Relaxed crystal structures

PrPt4Tl (I4/mmm), relaxed in r2SCAN:
{"group": "I4/mmm", "cell": {"a": 4.115, "c": 29.217}, "sites": [["Pr", "4e", 0, 0, 0.0732], ["Pt", "4c", 0, 0.5, 0], ["Pt", "4e", 0, 0, 0.4247], ["Pt", "8g", 0, 0.5, 0.1471], ["Tl", "4e", 0, 0, 0.2142]]}

PrPt3 (Pm-3m), relaxed in r2SCAN:
{"group": "Pm-3m", "cell": {"a": 4.198}, "sites": [["Pr", "1a", 0, 0, 0], ["Pt", "3c", 0, 0.5, 0.5]]}

PrPt6B2 (P6/mmm), relaxed in r2SCAN:
{"group": "P6/mmm", "cell": {"a": 5.603, "c": 5.482}, "sites": [["Pr", "1a", 0, 0, 0], ["Pt", "6i", 0.5, 0, 0.2611], ["B", "2c", "1/3", "2/3", 0]]}

PrRh4Hg2B2 (P6/mmm), relaxed in r2SCAN:
{"group": "P6/mmm", "cell": {"a": 5.606, "c": 16.201}, "sites": [["Pr", "1a", 0, 0, 0], ["Pr", "2e", 0, 0, 0.2063], ["B", "2c", "1/3", "2/3", 0], ["B", "4h", "1/3", "2/3", 0.1855], ["Rh", "6i", 0.5, 0, 0.0895], ["Rh", "6i", 0.5, 0, 0.2665], ["Hg", "2e", 0, 0, 0.406], ["Hg", "4h", "1/3", "2/3", 0.4129]]}

PrIr4Hg2B2 (P6/mmm), relaxed in r2SCAN:
{"group": "P6/mmm", "cell": {"a": 5.653, "c": 16.23}, "sites": [["Pr", "1a", 0, 0, 0], ["Pr", "2e", 0, 0, 0.2043], ["B", "2c", "1/3", "2/3", 0], ["B", "4h", "1/3", "2/3", 0.1855], ["Ir", "6i", 0.5, 0, 0.0892], ["Ir", "6i", 0.5, 0, 0.266], ["Hg", "2e", 0, 0, 0.4067], ["Hg", "4h", "1/3", "2/3", 0.4145]]}

PrIr4Hg2B2 (P-31m), relaxed in r2SCAN:
{"group": "P-31m", "cell": {"a": 5.675, "c": 16.043}, "sites": [["Pr", "1a", 0, 0, 0], ["Pr", "2e", 0, 0, 0.21], ["B", "2c", "1/3", "2/3", 0], ["B", "4h", "1/3", "2/3", 0.1873], ["Ir", "6k", 0.5027, 0, 0.0902], ["Ir", "6k", 0.4984, 0, 0.2675], ["Hg", "6k", 0.3245, 0, 0.4226]]}

PrRh4Hg2B2 (P-31m), relaxed in r2SCAN:
{"group": "P-31m", "cell": {"a": 5.64, "c": 15.986}, "sites": [["Pr", "1a", 0, 0, 0], ["Pr", "2e", 0, 0, 0.2143], ["B", "2c", "1/3", "2/3", 0], ["B", "4h", "1/3", "2/3", 0.1867], ["Rh", "6k", 0.503, 0, 0.0901], ["Rh", "6k", 0.5051, 0, 0.2664], ["Hg", "6k", 0.323, 0, 0.4205]]}

Pr4Ru3Rh12Hg9B8 (P-62m), relaxed in r2SCAN:
{"group": "P-62m", "cell": {"a": 5.619, "c": 21.469}, "sites": [["Ru", "3f", 0.5003, 0, 0], ["Pr", "2e", 0, 0, 0.0724], ["Pr", "2e", 0, 0, 0.2241], ["B", "4h", "1/3", "2/3", 0.0675], ["B", "4h", "1/3", "2/3", 0.2083], ["Rh", "6i", 0.4999, 0, 0.1373], ["Rh", "6i", 0.5, 0, 0.2696], ["Hg", "2e", 0, 0, 0.3715], ["Hg", "4h", "1/3", "2/3", 0.3799], ["Hg", "3g", 0.3287, 0, 0.5]]}

Pr4Ru3Rh12Hg9B8 (Cmmm), relaxed in r2SCAN:
{"group": "Cmmm", "cell": {"a": 5.624, "b": 9.715, "c": 21.557}, "sites": [["Ru", "2b", 0.5, 0, 0], ["Ru", "4e", 0.25, 0.25, 0], ["Pr", "4k", 0, 0, 0.0721], ["Pr", "4k", 0, 0, 0.2232], ["B", "8n", 0, 0.3332, 0.0673], ["B", "8n", 0, 0.3329, 0.2075], ["Rh", "4l", 0, 0.5, 0.1367], ["Rh", "8m", 0.25, 0.25, 0.1368], ["Rh", "4l", 0, 0.5, 0.2685], ["Rh", "8m", 0.25, 0.25, 0.2687], ["Hg", "4k", 0, 0, 0.3702], ["Hg", "8n", 0, 0.3333, 0.3784], ["Hg", "2c", 0.5, 0, 0.5], ["Hg", "4j", 0, 0.1635, 0.5]]}

Pr2Pt6Ga (P63/mmc), relaxed in r2SCAN:
{"group": "P6_3/mmc", "cell": {"a": 5.611, "c": 13.11}, "sites": [["Ga", "2a", 0, 0, 0], ["Pr", "4f", "1/3", "2/3", 0.0676], ["Pt", "12k", 0.8301, 0.6602, 0.146]]}

Pr4Ru3Rh12Hg9B8 (P6mm), relaxed in r2SCAN:
{"group": "P6mm", "cell": {"a": 5.651, "c": 21.736}, "sites": [["Ru", "3c", 0.5, 0, 0], ["Rh", "3c", 0.5, 0, 0.1281], ["Rh", "3c", 0.5, 0, 0.2581], ["Rh", "3c", 0.5, 0, 0.8682], ["Rh", "3c", 0.5, 0, 0.7374], ["B", "2b", "1/3", "2/3", 0.0636], ["B", "2b", "1/3", "2/3", 0.1988], ["B", "2b", "1/3", "2/3", 0.9338], ["B", "2b", "1/3", "2/3", 0.7967], ["Pr", "1a", 0, 0, 0.7993], ["Pr", "1a", 0, 0, 0.9588], ["Pr", "1a", 0, 0, 0.1725], ["Pr", "1a", 0, 0, 0.3364], ["Hg", "2b", "1/3", "2/3", 0.3656], ["Hg", "3c", 0.5, 0, 0.4881], ["Hg", "1a", 0, 0, 0.5305], ["Hg", "2b", "1/3", "2/3", 0.6273], ["Hg", "1a", 0, 0, 0.6597]]}

Pr4Ru3Rh12Hg9B8 (P6/mmm), relaxed in r2SCAN:
{"group": "P6/mmm", "cell": {"a": 5.606, "c": 22.034}, "sites": [["Ru", "3f", 0.5, 0, 0], ["Pr", "2e", 0, 0, 0.0709], ["Pr", "2e", 0, 0, 0.2195], ["B", "4h", "1/3", "2/3", 0.0659], ["B", "4h", "1/3", "2/3", 0.2034], ["Rh", "6i", 0.5, 0, 0.1339], ["Rh", "6i", 0.5, 0, 0.2633], ["Hg", "2e", 0, 0, 0.3646], ["Hg", "4h", "1/3", "2/3", 0.3709], ["Hg", "1b", 0, 0, 0.5], ["Hg", "2d", "1/3", "2/3", 0.5]]}

Pr4Ru3Rh12Hg9B8 (C2/m), relaxed in r2SCAN:
{"group": "C2/m", "cell": {"a": 9.769, "b": 5.608, "c": 22.393, "beta": 100.33}, "sites": [["Pr", "4i", 0.4089, 0, 0.7775], ["Pr", "4i", 0.4705, 0, 0.9287], ["Ru", "2a", 0, 0, 0], ["Ru", "4e", 0.25, 0.25, 0], ["Rh", "4i", 0.0549, 0, 0.1332], ["Rh", "4i", 0.107, 0, 0.2608], ["Rh", "8j", 0.1423, 0.2505, 0.7378], ["Rh", "8j", 0.1949, 0.2498, 0.8663], ["Hg", "2d", 0, 0.5, 0.5], ["Hg", "4i", 0.1392, 0, 0.3808], ["Hg", "4i", 0.1715, 0, 0.5081], ["Hg", "4i", 0.1985, 0, 0.6362], ["Hg", "4i", 0.4702, 0, 0.3689], ["B", "4i", 0.0831, 0, 0.797], ["B", "4i", 0.1389, 0, 0.934], ["B", "4i", 0.1932, 0, 0.066], ["B", "4i", 0.2501, 0, 0.203]]}
